Relaxed structures from a DFT study of Mo on Ga's site in GaN (P63mc)

They can include metastable forms and reference structures, such as a clean host or a free molecule. Learned potentials proposed many of the starting structures, and made any amorphous part.

A periodic cell (Ga149MoN150, charge +3), relaxed in DD-r2SCAN (18.4% exact exchange):
300
Lattice="15.8551 0 0 -7.9275 13.7309 0 0 0 15.4707" pbc="T T T"
Ga 3.261 1.872 0.027
Ga 12.593 1.872 0.027
Ga -1.667 4.635 0.027
Ga 1.666 4.635 0.027
Ga 4.783 4.593 0.001
Ga 11.07 4.593 0.001
Ga -0.001 7.338 0.005
Ga 7.927 10.038 0.001
Ga -1.583 10.071 -0.001
Ga 1.582 10.071 -0.001
Ga -6.333 12.716 0.027
Ga 6.332 12.716 0.027
Ga -3.159 12.808 0.005
Ga -0.001 12.812 -0.001
Ga 3.157 12.808 0.005
N -0.001 1.831 1.823
N 3.172 1.834 1.944
N 6.341 1.833 1.939
N 9.512 1.833 1.939
N 12.682 1.834 1.944
N -1.59 4.577 1.944
N 1.588 4.577 1.944
N 4.754 4.576 1.941
N 7.927 4.577 1.94
N 11.1 4.576 1.941
N -3.173 7.323 1.939
N -0.001 7.321 1.944
N 3.172 7.323 1.939
N 6.342 7.323 1.94
N 9.512 7.323 1.94
N -4.759 10.068 1.939
N -1.587 10.069 1.941
N 1.586 10.069 1.941
N 4.757 10.068 1.939
N 7.927 10.072 1.941
N -6.345 12.813 1.944
N -3.173 12.817 1.944
N -0.001 12.817 1.941
N 3.172 12.817 1.944
N 6.343 12.813 1.944
Ga 1.67 0.866 2.617
Ga 4.783 0.906 2.592
Ga 7.927 0.913 2.581
Ga 11.07 0.906 2.592
Ga 14.183 0.866 2.617
Ga 3.188 3.672 2.603
Ga 6.347 3.664 2.583
Ga 9.506 3.664 2.583
Ga 12.666 3.672 2.603
Ga -0.001 3.761 2.617
Ga -1.592 6.436 2.592
Ga 1.591 6.436 2.592
Ga 4.761 6.412 2.583
Ga 7.927 6.408 2.579
Ga 11.093 6.412 2.583
Ga 6.34 9.148 2.583
Ga 9.513 9.148 2.583
Ga -3.169 9.155 2.581
Ga -0.001 9.161 2.582
Ga 3.168 9.155 2.581
Ga -4.736 11.881 2.592
Ga -1.58 11.897 2.582
Ga 1.578 11.897 2.582
Ga 4.734 11.881 2.592
Ga 7.927 11.88 2.603
N 1.578 0.919 4.517
N 4.753 0.916 4.525
N 7.927 0.916 4.521
N 11.101 0.916 4.525
N 14.275 0.919 4.517
N -0.001 3.654 4.517
N 3.169 3.661 4.529
N 6.34 3.661 4.521
N 9.513 3.661 4.521
N 12.684 3.661 4.53
N -1.585 6.405 4.525
N 1.584 6.405 4.525
N 4.755 6.407 4.521
N 7.927 6.408 4.52
N 11.099 6.407 4.521
N -3.172 9.154 4.521
N -0.001 9.153 4.521
N 3.17 9.154 4.521
N 6.341 9.155 4.521
N 9.512 9.155 4.521
N -4.759 11.903 4.525
N -1.587 11.901 4.521
N 1.585 11.901 4.521
N 4.758 11.903 4.525
N 7.927 11.902 4.53
Ga -0.001 1.831 5.174
Ga 3.181 1.836 5.172
Ga 6.346 1.833 5.162
Ga 9.508 1.833 5.162
Ga 12.672 1.836 5.172
Ga -1.596 4.584 5.172
Ga 1.594 4.584 5.172
Ga 4.765 4.582 5.164
Ga 7.927 4.579 5.158
Ga 11.089 4.582 5.164
Ga -3.176 7.326 5.162
Ga -0.001 7.329 5.164
Ga 3.175 7.326 5.162
Ga 6.343 7.322 5.158
Ga 9.511 7.322 5.158
Ga -4.757 10.064 5.162
Ga -1.586 10.07 5.159
Ga 1.584 10.07 5.159
Ga 4.755 10.064 5.162
Ga 7.927 10.059 5.164
Ga -6.341 12.804 5.172
Ga -3.167 12.813 5.164
Ga -0.001 12.815 5.159
Ga 3.165 12.813 5.164
Ga 6.34 12.804 5.172
N -0.001 1.831 7.109
N 3.168 1.83 7.108
N 6.341 1.831 7.102
N 9.513 1.831 7.102
N 12.685 1.83 7.108
N -1.585 4.576 7.108
N 1.583 4.576 7.108
N 4.756 4.577 7.103
N 7.927 4.577 7.1
N 11.098 4.577 7.103
N -3.172 7.323 7.102
N -0.001 7.323 7.103
N 3.17 7.323 7.102
N 6.341 7.323 7.1
N 9.512 7.323 7.1
N -4.758 10.07 7.102
N -1.587 10.069 7.1
N 1.585 10.069 7.1
N 4.756 10.07 7.102
N 7.927 10.07 7.103
N -6.343 12.818 7.108
N -3.172 12.816 7.103
N -0.001 12.816 7.1
N 3.171 12.816 7.103
N 6.342 12.818 7.108
Ga 1.589 0.913 7.74
Ga 4.762 0.913 7.735
Ga 7.927 0.914 7.734
Ga 11.091 0.913 7.735
Ga 14.264 0.913 7.74
Ga -0.001 3.667 7.74
Ga 3.176 3.665 7.736
Ga 6.344 3.662 7.735
Ga 9.509 3.662 7.735
Ga 12.678 3.665 7.736
Ga -1.587 6.415 7.735
Ga 1.586 6.415 7.735
Ga 4.758 6.41 7.735
Ga 7.927 6.408 7.733
Ga 11.096 6.41 7.735
Ga -3.17 9.155 7.734
Ga -0.001 9.157 7.734
Ga 3.169 9.155 7.734
Ga 6.34 9.151 7.735
Ga 9.513 9.151 7.735
Ga -4.752 11.896 7.735
Ga -1.583 11.899 7.734
Ga 1.582 11.899 7.734
Ga 4.75 11.896 7.735
Ga 7.927 11.894 7.736
N 1.587 0.914 9.695
N 4.758 0.915 9.682
N 7.927 0.915 9.679
N 11.096 0.915 9.682
N 14.266 0.914 9.695
N -0.001 3.665 9.695
N 3.172 3.663 9.685
N 6.342 3.661 9.679
N 9.512 3.661 9.679
N 12.682 3.663 9.685
N -1.587 6.41 9.682
N 1.585 6.41 9.682
N 4.756 6.409 9.679
N 7.927 6.408 9.678
N 11.098 6.409 9.679
N -3.171 9.155 9.679
N -0.001 9.155 9.678
N 3.169 9.155 9.679
N 6.341 9.154 9.679
N 9.513 9.154 9.679
N -4.756 11.899 9.682
N -1.586 11.9 9.678
N 1.584 11.9 9.678
N 4.754 11.899 9.682
N 7.927 11.898 9.685
Ga -0.001 1.831 10.279
Ga 3.185 1.835 10.298
Ga 6.347 1.833 10.307
Ga 9.507 1.833 10.307
Ga 12.669 1.835 10.298
Ga -1.597 4.588 10.298
Ga 1.595 4.588 10.298
Ga 4.765 4.582 10.307
Ga 7.927 4.579 10.308
Ga 11.089 4.582 10.307
Ga -3.176 7.327 10.307
Ga -0.001 7.33 10.307
Ga 3.174 7.327 10.307
Ga 6.343 7.322 10.308
Ga 9.51 7.322 10.308
Ga -4.756 10.064 10.307
Ga -1.585 10.07 10.308
Ga 1.584 10.07 10.308
Ga 4.754 10.064 10.307
Ga 7.927 10.059 10.307
Ga -6.339 12.801 10.298
Ga -3.166 12.812 10.307
Ga -0.001 12.815 10.308
Ga 3.165 12.812 10.307
Ga 6.338 12.801 10.298
N -0.001 1.831 12.274
N 3.174 1.834 12.268
N 6.342 1.832 12.257
N 9.512 1.832 12.257
N 12.679 1.834 12.268
N -1.591 4.579 12.268
N 1.589 4.579 12.268
N 4.757 4.578 12.257
N 7.927 4.578 12.255
N 11.096 4.578 12.257
N -3.173 7.323 12.257
N -0.001 7.324 12.257
N 3.171 7.323 12.257
N 6.342 7.323 12.255
N 9.512 7.323 12.255
N -4.758 10.069 12.257
N -1.586 10.07 12.255
N 1.585 10.07 12.255
N 4.757 10.069 12.257
N 7.927 10.068 12.257
N -6.343 12.811 12.268
N -3.171 12.815 12.257
N -0.001 12.816 12.255
N 3.17 12.815 12.257
N 6.342 12.811 12.268
Ga 1.604 0.904 12.783
Ga 14.25 0.905 12.783
Ga -0.001 3.684 12.783
Ga 4.772 0.908 12.88
Ga 7.927 0.912 12.882
Ga 11.081 0.908 12.88
Ga 3.186 3.671 12.879
Ga 6.347 3.663 12.884
Ga 9.507 3.663 12.884
Ga 12.668 3.671 12.879
Ga -1.588 6.426 12.88
Ga 1.587 6.426 12.88
Ga 4.76 6.412 12.884
Ga 7.927 6.408 12.886
Ga 11.094 6.412 12.884
Ga 6.339 9.149 12.884
Ga 9.514 9.149 12.884
Ga -3.169 9.156 12.882
Ga -0.001 9.16 12.885
Ga 3.168 9.156 12.882
Ga -4.743 11.89 12.88
Ga -1.581 11.897 12.885
Ga 1.58 11.897 12.885
Ga 4.741 11.89 12.88
Ga 7.927 11.883 12.879
N 4.752 0.91 14.832
N 7.927 0.911 14.83
N 11.101 0.91 14.832
N 3.171 3.662 14.834
N 6.342 3.658 14.832
N 9.512 3.658 14.832
N 12.682 3.662 14.834
N -1.58 6.408 14.832
N 1.578 6.408 14.832
N 4.753 6.41 14.832
N 7.927 6.408 14.833
N 11.1 6.41 14.832
N -3.168 9.156 14.83
N -0.001 9.153 14.833
N 3.166 9.156 14.83
N 6.338 9.155 14.832
N 9.515 9.155 14.832
N -4.754 11.906 14.832
N -1.587 11.901 14.833
N 1.585 11.901 14.833
N 4.753 11.906 14.832
N 7.927 11.899 14.834
N 1.529 0.948 14.865
N 14.325 0.948 14.865
N -0.001 3.597 14.865
Mo -0.001 1.831 15.444
Ga 6.357 1.833 15.469
Ga 9.496 1.833 15.469
Ga 7.927 4.58 15.468
Ga -3.182 7.336 15.469
Ga 3.18 7.336 15.469
Ga 6.344 7.322 15.468
Ga 9.509 7.322 15.468
Ga -4.751 10.055 15.469
Ga 4.749 10.055 15.469

A periodic cell (Ga149MoN150, charge +2, net moment 1 μB), relaxed in DD-r2SCAN (18.4% exact exchange):
300
Lattice="15.8551 0 0 -7.9275 13.7309 0 0 0 15.4707" pbc="T T T"
Ga 3.231 1.852 0.015
Ga 12.622 1.852 0.015
Ga -1.649 4.63 0.022
Ga 1.648 4.63 0.022
Ga 4.774 4.585 0
Ga 11.079 4.585 0
Ga -3.181 7.336 0.001
Ga -0.001 7.338 0.005
Ga 3.18 7.336 0.001
Ga 6.343 7.32 -0.001
Ga 9.51 7.32 -0.001
Ga 7.927 10.045 0.002
Ga -4.754 10.057 0
Ga -1.585 10.071 -0.001
Ga 1.583 10.071 -0.001
Ga 4.752 10.057 0
Ga -6.333 12.741 0.023
Ga 6.331 12.741 0.023
Ga -3.164 12.807 0.003
Ga -0.001 12.813 -0.001
Ga 3.162 12.807 0.003
N -0.001 1.84 1.877
N 3.171 1.833 1.94
N 6.341 1.831 1.94
N 9.513 1.831 1.94
N 12.683 1.833 1.94
N -1.591 4.582 1.948
N 1.59 4.582 1.948
N 4.755 4.576 1.942
N 7.927 4.576 1.941
N 11.099 4.576 1.942
N -3.174 7.325 1.942
N -0.001 7.324 1.946
N 3.173 7.325 1.942
N 6.342 7.323 1.942
N 9.512 7.323 1.942
N -4.759 10.07 1.942
N -1.587 10.07 1.942
N 1.586 10.07 1.943
N 4.758 10.07 1.942
N 7.927 10.071 1.944
N -6.345 12.817 1.949
N -3.174 12.816 1.944
N -0.001 12.816 1.942
N 3.172 12.816 1.944
N 6.344 12.817 1.949
Ga 1.63 0.897 2.599
Ga 4.771 0.909 2.586
Ga 7.927 0.913 2.58
Ga 11.082 0.909 2.586
Ga 14.224 0.897 2.599
Ga -0.001 3.729 2.606
Ga 3.183 3.669 2.594
Ga 6.345 3.662 2.581
Ga 9.508 3.662 2.581
Ga 12.671 3.669 2.594
Ga -1.591 6.43 2.59
Ga 1.59 6.43 2.59
Ga 4.759 6.411 2.582
Ga 7.927 6.407 2.579
Ga 11.094 6.411 2.582
Ga 6.341 9.15 2.582
Ga 9.513 9.15 2.582
Ga -3.171 9.157 2.581
Ga -0.001 9.161 2.581
Ga 3.17 9.157 2.581
Ga -4.746 11.891 2.589
Ga -1.583 11.899 2.58
Ga 1.581 11.899 2.58
Ga 4.745 11.891 2.589
Ga 7.927 11.888 2.597
N 1.58 0.919 4.519
N 4.753 0.916 4.523
N 7.927 0.916 4.521
N 11.101 0.916 4.523
N 14.274 0.919 4.519
N -0.001 3.658 4.52
N 3.169 3.661 4.527
N 6.341 3.661 4.521
N 9.513 3.661 4.521
N 12.684 3.661 4.527
N -1.586 6.407 4.527
N 1.584 6.407 4.527
N 4.755 6.407 4.522
N 7.927 6.407 4.521
N 11.099 6.407 4.522
N -3.172 9.155 4.522
N -0.001 9.154 4.523
N 3.171 9.155 4.522
N 6.341 9.154 4.522
N 9.512 9.154 4.522
N -4.759 11.902 4.526
N -1.587 11.901 4.522
N 1.585 11.901 4.522
N 4.757 11.902 4.526
N 7.927 11.901 4.529
Ga -0.001 1.831 5.17
Ga 3.176 1.833 5.167
Ga 6.344 1.832 5.159
Ga 9.51 1.832 5.159
Ga 12.678 1.833 5.167
Ga -1.593 4.582 5.167
Ga 1.591 4.582 5.167
Ga 4.761 4.58 5.161
Ga 7.927 4.578 5.157
Ga 11.092 4.58 5.161
Ga -3.175 7.326 5.161
Ga -0.001 7.328 5.163
Ga 3.174 7.326 5.161
Ga 6.343 7.322 5.158
Ga 9.511 7.322 5.158
Ga -4.758 10.067 5.16
Ga -1.586 10.07 5.158
Ga 1.585 10.07 5.158
Ga 4.756 10.067 5.16
Ga 7.927 10.063 5.161
Ga -6.342 12.81 5.166
Ga -3.169 12.814 5.161
Ga -0.001 12.816 5.157
Ga 3.167 12.814 5.161
Ga 6.341 12.81 5.166
N -0.001 1.832 7.109
N 3.168 1.83 7.106
N 6.341 1.831 7.101
N 9.513 1.831 7.101
N 12.685 1.83 7.106
N -1.585 4.576 7.107
N 1.583 4.576 7.107
N 4.756 4.577 7.102
N 7.927 4.577 7.1
N 11.098 4.577 7.102
N -3.172 7.323 7.102
N -0.001 7.323 7.104
N 3.17 7.323 7.102
N 6.341 7.323 7.1
N 9.512 7.323 7.1
N -4.758 10.07 7.102
N -1.586 10.07 7.101
N 1.585 10.07 7.101
N 4.756 10.07 7.102
N 7.927 10.069 7.103
N -6.343 12.818 7.106
N -3.172 12.816 7.102
N -0.001 12.816 7.1
N 3.17 12.816 7.102
N 6.342 12.818 7.106
Ga 1.587 0.914 7.74
Ga 4.76 0.914 7.734
Ga 7.927 0.914 7.733
Ga 11.094 0.914 7.734
Ga 14.267 0.914 7.74
Ga -0.001 3.665 7.741
Ga 3.174 3.664 7.735
Ga 6.343 3.662 7.734
Ga 9.51 3.662 7.734
Ga 12.68 3.664 7.735
Ga -1.587 6.413 7.736
Ga 1.586 6.413 7.736
Ga 4.757 6.409 7.735
Ga 7.927 6.408 7.733
Ga 11.096 6.409 7.735
Ga -3.171 9.155 7.734
Ga -0.001 9.157 7.734
Ga 3.17 9.155 7.734
Ga 6.341 9.152 7.734
Ga 9.513 9.152 7.734
Ga -4.754 11.898 7.734
Ga -1.584 11.899 7.733
Ga 1.583 11.899 7.733
Ga 4.753 11.898 7.734
Ga 7.927 11.896 7.734
N 1.585 0.915 9.693
N 4.757 0.915 9.68
N 7.927 0.915 9.678
N 11.096 0.915 9.68
N 14.269 0.915 9.693
N -0.001 3.663 9.695
N 3.171 3.663 9.683
N 6.342 3.661 9.679
N 9.512 3.661 9.679
N 12.683 3.663 9.683
N -1.586 6.409 9.682
N 1.585 6.409 9.682
N 4.756 6.408 9.68
N 7.927 6.407 9.678
N 11.098 6.408 9.68
N -3.171 9.154 9.679
N -0.001 9.155 9.679
N 3.17 9.154 9.679
N 6.341 9.153 9.679
N 9.513 9.153 9.679
N -4.756 11.899 9.68
N -1.586 11.9 9.678
N 1.584 11.9 9.678
N 4.755 11.899 9.68
N 7.927 11.898 9.681
Ga -0.001 1.832 10.299
Ga 3.181 1.834 10.301
Ga 6.345 1.832 10.308
Ga 9.508 1.832 10.308
Ga 12.673 1.834 10.301
Ga -1.594 4.585 10.304
Ga 1.593 4.585 10.304
Ga 4.762 4.581 10.309
Ga 7.927 4.578 10.309
Ga 11.092 4.581 10.309
Ga -3.175 7.326 10.309
Ga -0.001 7.328 10.31
Ga 3.174 7.326 10.309
Ga 6.343 7.322 10.31
Ga 9.511 7.322 10.31
Ga -4.757 10.065 10.309
Ga -1.586 10.07 10.31
Ga 1.584 10.07 10.31
Ga 4.755 10.065 10.309
Ga 7.927 10.062 10.309
Ga -6.341 12.804 10.302
Ga -3.168 12.813 10.308
Ga -0.001 12.815 10.309
Ga 3.167 12.813 10.308
Ga 6.339 12.804 10.302
N -0.001 1.835 12.288
N 3.177 1.834 12.259
N 6.342 1.831 12.256
N 9.511 1.831 12.256
N 12.677 1.834 12.259
N -1.59 4.581 12.267
N 1.589 4.581 12.267
N 4.757 4.578 12.258
N 7.927 4.577 12.256
N 11.097 4.578 12.258
N -3.174 7.324 12.257
N -0.001 7.324 12.258
N 3.172 7.324 12.257
N 6.342 7.322 12.256
N 9.512 7.322 12.256
N -4.758 10.067 12.256
N -1.587 10.069 12.256
N 1.585 10.069 12.256
N 4.757 10.067 12.256
N 7.927 10.067 12.258
N -6.343 12.808 12.26
N -3.172 12.814 12.256
N -0.001 12.815 12.256
N 3.171 12.814 12.256
N 6.341 12.808 12.26
Ga 1.608 0.902 12.818
Ga 14.245 0.902 12.818
Ga -0.001 3.689 12.818
Ga 4.768 0.91 12.88
Ga 7.927 0.913 12.885
Ga 11.085 0.909 12.88
Ga 3.182 3.667 12.883
Ga 6.345 3.662 12.886
Ga 9.508 3.662 12.886
Ga 12.672 3.667 12.883
Ga -1.589 6.425 12.885
Ga 1.588 6.425 12.885
Ga 4.759 6.411 12.887
Ga 7.927 6.407 12.888
Ga 11.095 6.411 12.887
Ga 6.34 9.149 12.887
Ga 9.513 9.149 12.887
Ga -3.171 9.156 12.886
Ga -0.001 9.16 12.888
Ga 3.169 9.156 12.886
Ga -4.748 11.89 12.883
Ga -1.583 11.898 12.887
Ga 1.581 11.898 12.887
Ga 4.746 11.89 12.883
Ga 7.927 11.887 12.886
N 1.557 0.898 14.831
N 4.753 0.909 14.831
N 7.927 0.912 14.832
N 11.101 0.909 14.831
N 14.296 0.898 14.831
N 3.169 3.658 14.835
N 6.341 3.658 14.833
N 9.512 3.658 14.833
N 12.685 3.658 14.835
N -1.585 6.417 14.834
N 1.584 6.417 14.834
N 4.753 6.407 14.834
N 7.927 6.405 14.834
N 11.1 6.407 14.834
N -3.169 9.157 14.832
N -0.001 9.156 14.834
N 3.168 9.157 14.832
N 6.339 9.151 14.834
N 9.515 9.151 14.834
N -4.753 11.897 14.833
N -1.586 11.901 14.833
N 1.585 11.901 14.833
N 4.752 11.897 14.833
N 7.927 11.892 14.838
N -0.001 3.67 14.877
Mo -0.001 1.847 15.416
Ga 6.352 1.831 15.469
Ga 9.502 1.831 15.469
Ga 7.927 4.577 15.469

A periodic cell (Ga149MoN150, charge +1, net moment 2 μB), relaxed in DD-r2SCAN (18.4% exact exchange):
300
Lattice="15.8551 0 0 -7.9275 13.7309 0 0 0 15.4707" pbc="T T T"
Ga 3.223 1.84 0.013
Ga 6.352 1.832 0.001
Ga 9.501 1.832 0.001
Ga 12.63 1.84 0.013
Ga -1.621 4.618 0.013
Ga 1.62 4.618 0.013
Ga 4.766 4.583 0
Ga 7.927 4.579 -0.001
Ga 11.088 4.583 0
Ga -3.178 7.332 0.001
Ga -0.001 7.333 0.002
Ga 3.177 7.332 0.001
Ga 6.343 7.322 -0.001
Ga 9.511 7.322 -0.001
Ga -4.753 10.059 0.001
Ga -1.585 10.07 -0.001
Ga 1.583 10.07 -0.001
Ga 4.751 10.059 0.001
Ga 7.927 10.058 0
Ga -6.324 12.765 0.013
Ga -3.163 12.811 0.002
Ga -0.001 12.814 -0.001
Ga 3.162 12.811 0.002
Ga 6.323 12.765 0.013
N -0.001 1.831 1.935
N 3.173 1.832 1.947
N 6.342 1.831 1.944
N 9.512 1.831 1.944
N 12.68 1.832 1.947
N -1.588 4.579 1.947
N 1.587 4.579 1.947
N 4.755 4.577 1.944
N 7.927 4.577 1.943
N 11.098 4.577 1.944
N -3.173 7.324 1.944
N -0.001 7.323 1.944
N 3.171 7.323 1.944
N 6.341 7.323 1.943
N 9.512 7.323 1.943
N -4.757 10.069 1.944
N -1.587 10.069 1.943
N 1.585 10.069 1.943
N 4.756 10.069 1.944
N 7.927 10.07 1.944
N -6.342 12.813 1.947
N -3.172 12.816 1.944
N -0.001 12.816 1.943
N 3.171 12.816 1.944
N 6.341 12.813 1.947
Ga 1.605 0.904 2.592
Ga 4.765 0.912 2.585
Ga 7.927 0.914 2.58
Ga 11.089 0.912 2.585
Ga 14.249 0.904 2.592
Ga -0.001 3.685 2.592
Ga 3.176 3.665 2.588
Ga 6.343 3.662 2.58
Ga 9.51 3.662 2.58
Ga 12.678 3.665 2.588
Ga -1.588 6.417 2.585
Ga 1.586 6.417 2.585
Ga 4.757 6.409 2.58
Ga 7.927 6.408 2.579
Ga 11.096 6.409 2.58
Ga -3.171 9.155 2.58
Ga -0.001 9.157 2.579
Ga 3.169 9.155 2.58
Ga 6.341 9.152 2.58
Ga 9.513 9.152 2.58
Ga -4.75 11.894 2.585
Ga -1.584 11.899 2.579
Ga 1.583 11.899 2.579
Ga 4.749 11.894 2.585
Ga 7.927 11.894 2.588
N 1.584 0.916 4.525
N 4.755 0.916 4.525
N 7.927 0.915 4.523
N 11.099 0.916 4.525
N 14.27 0.916 4.525
N -0.001 3.66 4.525
N 3.169 3.661 4.527
N 6.341 3.662 4.522
N 9.513 3.662 4.522
N 12.684 3.661 4.527
N -1.586 6.407 4.525
N 1.585 6.407 4.525
N 4.756 6.408 4.522
N 7.927 6.408 4.522
N 11.098 6.408 4.522
N -3.172 9.154 4.523
N -0.001 9.154 4.522
N 3.17 9.154 4.523
N 6.341 9.154 4.522
N 9.512 9.154 4.522
N -4.758 11.901 4.525
N -1.586 11.9 4.522
N 1.585 11.9 4.522
N 4.756 11.901 4.525
N 7.927 11.901 4.527
Ga -0.001 1.831 5.165
Ga 3.173 1.832 5.163
Ga 6.343 1.832 5.158
Ga 9.511 1.832 5.158
Ga 12.68 1.832 5.163
Ga -1.588 4.579 5.163
Ga 1.587 4.579 5.163
Ga 4.759 4.579 5.158
Ga 7.927 4.578 5.157
Ga 11.095 4.579 5.158
Ga -3.173 7.324 5.158
Ga -0.001 7.325 5.159
Ga 3.172 7.324 5.158
Ga 6.342 7.323 5.157
Ga 9.512 7.323 5.157
Ga -4.757 10.067 5.158
Ga -1.586 10.069 5.157
Ga 1.585 10.07 5.157
Ga 4.756 10.067 5.158
Ga 7.927 10.066 5.158
Ga -6.342 12.813 5.163
Ga -3.17 12.814 5.159
Ga -0.001 12.815 5.157
Ga 3.168 12.814 5.159
Ga 6.341 12.813 5.163
N -0.001 1.831 7.108
N 3.169 1.83 7.106
N 6.341 1.831 7.101
N 9.512 1.831 7.101
N 12.685 1.83 7.106
N -1.585 4.576 7.106
N 1.583 4.576 7.106
N 4.756 4.577 7.101
N 7.927 4.577 7.1
N 11.098 4.577 7.101
N -3.172 7.323 7.101
N -0.001 7.324 7.102
N 3.171 7.323 7.101
N 6.341 7.323 7.1
N 9.512 7.323 7.1
N -4.758 10.069 7.101
N -1.586 10.069 7.101
N 1.585 10.069 7.101
N 4.756 10.069 7.101
N 7.927 10.069 7.101
N -6.343 12.817 7.106
N -3.171 12.815 7.102
N -0.001 12.816 7.101
N 3.17 12.815 7.102
N 6.341 12.817 7.106
Ga 1.585 0.915 7.741
Ga 4.758 0.914 7.734
Ga 7.927 0.915 7.733
Ga 11.095 0.914 7.734
Ga 14.269 0.915 7.741
Ga -0.001 3.662 7.741
Ga 3.173 3.663 7.734
Ga 6.342 3.662 7.734
Ga 9.511 3.662 7.734
Ga 12.681 3.663 7.734
Ga -1.587 6.411 7.734
Ga 1.585 6.411 7.734
Ga 4.757 6.408 7.734
Ga 7.927 6.408 7.734
Ga 11.097 6.408 7.734
Ga -3.171 9.154 7.733
Ga -0.001 9.155 7.734
Ga 3.17 9.154 7.733
Ga 6.341 9.153 7.734
Ga 9.512 9.153 7.734
Ga -4.755 11.898 7.734
Ga -1.585 11.9 7.734
Ga 1.584 11.9 7.734
Ga 4.753 11.898 7.734
Ga 7.927 11.897 7.734
N 1.583 0.916 9.693
N 4.758 0.915 9.679
N 7.927 0.915 9.678
N 11.096 0.915 9.679
N 14.27 0.916 9.693
N -0.001 3.66 9.693
N 3.172 3.663 9.679
N 6.342 3.662 9.679
N 9.512 3.662 9.679
N 12.681 3.663 9.679
N -1.586 6.41 9.679
N 1.585 6.41 9.679
N 4.756 6.408 9.679
N 7.927 6.408 9.679
N 11.097 6.408 9.679
N -3.171 9.154 9.678
N -0.001 9.155 9.679
N 3.17 9.154 9.678
N 6.341 9.154 9.679
N 9.512 9.154 9.679
N -4.755 11.899 9.679
N -1.586 11.9 9.679
N 1.584 11.9 9.679
N 4.754 11.899 9.679
N 7.927 11.898 9.679
Ga -0.001 1.831 10.32
Ga 3.179 1.834 10.305
Ga 6.344 1.832 10.31
Ga 9.51 1.832 10.31
Ga 12.675 1.834 10.305
Ga -1.593 4.583 10.305
Ga 1.592 4.583 10.305
Ga 4.76 4.579 10.311
Ga 7.927 4.578 10.311
Ga 11.094 4.579 10.311
Ga -3.174 7.325 10.31
Ga -0.001 7.326 10.31
Ga 3.172 7.325 10.31
Ga 6.342 7.323 10.311
Ga 9.512 7.323 10.311
Ga -4.757 10.067 10.31
Ga -1.586 10.07 10.311
Ga 1.584 10.07 10.311
Ga 4.755 10.067 10.31
Ga 7.927 10.065 10.311
Ga -6.341 12.807 10.305
Ga -3.169 12.814 10.31
Ga -0.001 12.815 10.311
Ga 3.168 12.814 10.31
Ga 6.34 12.807 10.305
N -0.001 1.831 12.304
N 3.181 1.835 12.255
N 6.344 1.832 12.256
N 9.51 1.832 12.256
N 12.673 1.835 12.255
N -1.595 4.584 12.255
N 1.593 4.584 12.255
N 4.757 4.578 12.258
N 7.927 4.578 12.257
N 11.097 4.578 12.258
N -3.174 7.325 12.256
N -0.001 7.324 12.257
N 3.173 7.325 12.256
N 6.342 7.323 12.257
N 9.512 7.323 12.257
N -4.757 10.066 12.256
N -1.586 10.069 12.256
N 1.585 10.069 12.256
N 4.756 10.066 12.256
N 7.927 10.068 12.258
N -6.341 12.805 12.255
N -3.171 12.815 12.257
N -0.001 12.816 12.256
N 3.17 12.815 12.257
N 6.34 12.805 12.255
Ga 1.616 0.898 12.848
Ga 14.238 0.898 12.848
Ga -0.001 3.697 12.848
Ga 4.767 0.913 12.886
Ga 7.927 0.914 12.888
Ga 11.086 0.913 12.886
Ga 3.177 3.665 12.888
Ga 6.344 3.662 12.889
Ga 9.51 3.662 12.889
Ga 12.677 3.665 12.888
Ga -1.59 6.419 12.886
Ga 1.588 6.419 12.886
Ga 4.758 6.41 12.889
Ga 7.927 6.408 12.89
Ga 11.096 6.41 12.889
Ga -3.171 9.154 12.888
Ga -0.001 9.157 12.889
Ga 3.169 9.155 12.888
Ga 6.341 9.151 12.889
Ga 9.513 9.151 12.889
Ga -4.749 11.891 12.886
Ga -1.584 11.899 12.889
Ga 1.582 11.899 12.889
Ga 4.748 11.891 12.886
Ga 7.927 11.893 12.888
N 1.637 0.885 14.824
N 4.769 0.911 14.833
N 7.927 0.913 14.833
N 11.084 0.911 14.833
N 14.217 0.885 14.824
N -0.001 3.722 14.824
N 3.17 3.661 14.838
N 6.342 3.661 14.835
N 9.512 3.661 14.835
N 12.684 3.661 14.838
N -1.589 6.422 14.833
N 1.588 6.422 14.833
N 4.755 6.409 14.835
N 7.927 6.408 14.835
N 11.098 6.409 14.835
N -3.17 9.155 14.833
N -0.001 9.156 14.834
N 3.168 9.155 14.833
N 6.34 9.154 14.835
N 9.513 9.154 14.835
N -4.747 11.891 14.833
N -1.584 11.899 14.834
N 1.583 11.899 14.834
N 4.745 11.891 14.833
N 7.927 11.901 14.838
Mo -0.001 1.831 15.388
